Relaxed surfaces of ZnCd2Hg2Te5 (Cm)

Miller indices refer to the conventional cell with roughly a = 15.1 Å, b = 4.5 Å, c = 11.1 Å, beta = 119.5°. A slab's termination, or an adsorbate's site, needn't be the most stable one. Unless it was free, the lattice is the bulk crystal's, which may come from another functional.

A (010) slab (10 Cd, 10 Hg, 25 Te and 5 Zn atoms), relaxed in r2SCAN+rVV10:
50
Lattice="11.1405 0 0 3.7549 13.1479 0 0 0 23.4546" pbc="T T F"
Te 2.814 7.996 6.919
Te 10.269 10.583 6.886
Te 6.343 13.105 6.923
Te 10.31 2.468 6.962
Te 6.704 5.42 7.139
Hg 4.02 5.656 7.745
Hg 11.321 8.163 7.743
Cd 7.637 10.784 7.723
Zn 0.178 0.254 7.819
Cd 7.704 2.916 7.782
Hg 3.473 1.141 9.293
Cd 11.063 3.756 9.345
Cd 3.668 9.126 9.346
Hg 11.113 11.707 9.302
Zn 7.402 6.46 9.439
Te 6.334 1.209 9.463
Te 2.743 3.88 9.458
Te 10.058 6.417 9.474
Te 6.502 8.966 9.473
Te 13.967 11.836 9.547
Te 10.198 2.43 11.727
Cd 7.353 2.538 11.727
Hg 3.784 5.21 11.727
Te 6.619 5.295 11.727
Hg 11.071 7.798 11.727
Te 2.759 7.858 11.727
Cd 7.373 10.417 11.727
Te 10.204 10.485 11.727
Te 6.337 13.059 11.727
Zn 14.823 13.071 11.727
Te 13.967 11.836 13.907
Te 6.334 1.209 13.992
Te 2.743 3.88 13.997
Te 10.058 6.417 13.981
Zn 7.402 6.46 14.016
Te 6.502 8.966 13.982
Cd 11.063 3.756 14.11
Cd 3.668 9.126 14.108
Hg 3.473 1.141 14.162
Hg 11.113 11.707 14.153
Zn 0.178 0.254 15.635
Cd 7.704 2.916 15.673
Hg 4.02 5.656 15.709
Hg 11.321 8.163 15.711
Cd 7.637 10.784 15.732
Te 6.704 5.42 16.316
Te 10.31 2.468 16.493
Te 2.814 7.996 16.536
Te 6.343 13.105 16.532
Te 10.269 10.583 16.569

A (510) slab (10 Cd, 10 Hg, 25 Te and 5 Zn atoms), relaxed in r2SCAN+rVV10 with the first 10 atoms held:
50
Lattice="11.1405 0 0 -3.6928 13.1105 0 0 0 23.7272" pbc="T T F"
Te 2.898 3.962 11.74
Te 10.204 1.294 11.819
Hg 0.085 3.926 11.803
Te -1.004 9.158 11.822
Cd -0.012 11.785 11.815
Cd 7.394 1.244 11.905
Zn 3.696 6.515 11.86
Te 6.332 6.482 11.916
Hg 7.309 9.128 11.876
Te 2.81 11.685 11.987
Te 10.199 1.161 6.971
Te 6.62 6.409 6.982
Te -0.755 9.281 7.123
Te 2.669 11.621 7.144
Te 2.927 3.646 7.211
Hg 7.753 8.792 7.821
Hg 7.597 0.884 7.869
Cd 0.237 3.507 7.867
Cd 4.02 6.098 7.882
Zn 0.23 11.518 7.967
Hg 11.097 0.062 9.384
Zn 3.691 2.645 9.505
Hg 7.234 5.301 9.479
Cd -0.019 7.902 9.461
Cd 3.614 10.487 9.531
Te 2.815 0.114 9.551
Te -1.038 5.269 9.558
Te 6.444 10.507 9.569
Te 6.336 2.596 9.661
Te 2.805 7.773 9.713
Te 2.822 7.897 13.971
Te 2.646 0.021 14.078
Te -0.959 5.298 14.052
Te 6.476 2.53 14.243
Cd 3.625 2.669 14.203
Hg -0.033 8 14.245
Zn 3.691 10.417 14.168
Te 6.341 10.463 14.151
Hg 10.936 0.048 14.281
Cd 7.372 5.223 14.295
Zn 7.661 0.829 15.776
Cd 3.947 6.18 15.833
Hg 0.314 11.442 15.788
Hg 0.154 3.519 15.856
Cd 7.683 8.77 15.89
Te 3.005 11.619 16.405
Te 2.796 3.793 16.638
Te 10.058 1.173 16.682
Te 6.563 6.382 16.72
Te -0.821 9.074 16.696

A (11-4) slab (10 Cd, 10 Hg, 25 Te and 5 Zn atoms), relaxed in r2SCAN+rVV10 with the first 10 atoms held:
50
Lattice="7.874 0 0 2.5798 18.5532 0 0 0 23.7685" pbc="T T F"
Te 3.912 8.258 11.739
Hg 3.887 11.078 11.789
Te 6.469 15.759 11.841
Cd 3.904 0.013 11.892
Zn 1.314 3.7 11.88
Te 6.7 4.57 11.866
Cd 6.595 7.384 11.859
Te 9.137 12.077 11.908
Te 1.269 1.027 12.029
Hg 9.156 14.899 11.985
Te 6.385 4.568 7.045
Te 6.487 15.63 6.966
Te 1.198 0.884 7.074
Te 9.25 11.917 7.11
Te 3.696 8.289 7.339
Hg 6.167 18.243 7.81
Hg 0.919 3.516 7.913
Cd 6.158 7.172 7.933
Cd 8.878 14.554 7.893
Zn 3.532 10.797 7.973
Hg 5.286 14.847 9.365
Cd 5.272 3.771 9.499
Cd 7.962 11.141 9.479
Te 5.253 11.996 9.478
Hg 0.145 0.153 9.557
Te 5.264 0.95 9.617
Zn 2.632 7.383 9.561
Te 8.025 8.315 9.625
Te 2.655 15.847 9.685
Te 2.596 4.714 9.77
Te 2.629 4.604 13.996
Te 5.413 0.893 14.126
Te 5.238 12.06 14.074
Zn 0.05 0.045 14.239
Cd 5.322 3.722 14.227
Hg 2.718 7.462 14.211
Te 7.886 8.402 14.15
Cd 5.262 14.873 14.263
Te 2.612 15.921 14.252
Hg 7.939 11.237 14.385
Hg 0.899 3.418 15.807
Zn 8.838 14.691 15.822
Cd 6.195 18.222 15.833
Hg 6.148 7.159 15.898
Cd 3.512 10.905 15.889
Te 1.154 0.742 16.51
Te 6.575 15.605 16.64
Te 6.405 4.528 16.697
Te 3.727 8.265 16.691
Te 9.101 12.262 16.696

A (30-2) slab (10 Cd, 10 Hg, 25 Te and 5 Zn atoms), relaxed in r2SCAN+rVV10 with the first 10 atoms held:
50
Lattice="4.5373 0 0 0 32.2381 0 0 0 23.6639" pbc="T T F"
Hg 2.269 16.197 11.743
Te 0 17.873 11.733
Te 0 24.182 11.742
Te 0 4.789 11.804
Zn 2.269 9.674 11.818
Te 0 11.095 11.847
Cd 2.269 22.529 11.786
Cd 2.269 29.064 11.842
Hg 2.269 3.111 11.866
Te 0 30.729 11.93
Te 0 11.427 6.922
Te 0 5.116 7.001
Te 0 24.217 6.986
Te 0 30.523 7.123
Te 0 18.004 7.194
Hg 2.269 3.765 7.812
Cd 2.269 10.119 7.786
Cd 2.269 16.609 7.921
Hg 2.269 22.882 7.855
Zn 2.269 29.429 7.864
Hg 0 25.734 9.326
Hg 0 12.659 9.446
Cd 0 32.124 9.426
Te 2.269 1.565 9.486
Cd 0 6.43 9.48
Zn 0 19.295 9.462
Te 2.269 27.45 9.52
Te 2.269 14.391 9.562
Te 2.269 20.741 9.604
Te 2.269 8.115 9.687
Te 2.269 8.106 13.953
Te 2.269 14.451 13.979
Te 2.269 1.399 14.095
Te 2.269 27.325 14.077
Hg 0 6.388 14.178
Cd 0 12.775 14.186
Cd 0 19.304 14.221
Te 2.269 20.996 14.155
Hg 0 25.61 14.223
Zn 0 32.185 14.166
Hg 2.269 29.533 15.725
Cd 2.269 3.621 15.753
Cd 2.269 10.151 15.817
Hg 2.269 16.536 15.782
Zn 2.269 22.979 15.809
Te 0 30.933 16.465
Te 0 4.967 16.583
Te 0 17.86 16.624
Te 0 24.077 16.561
Te 0 11.47 16.67
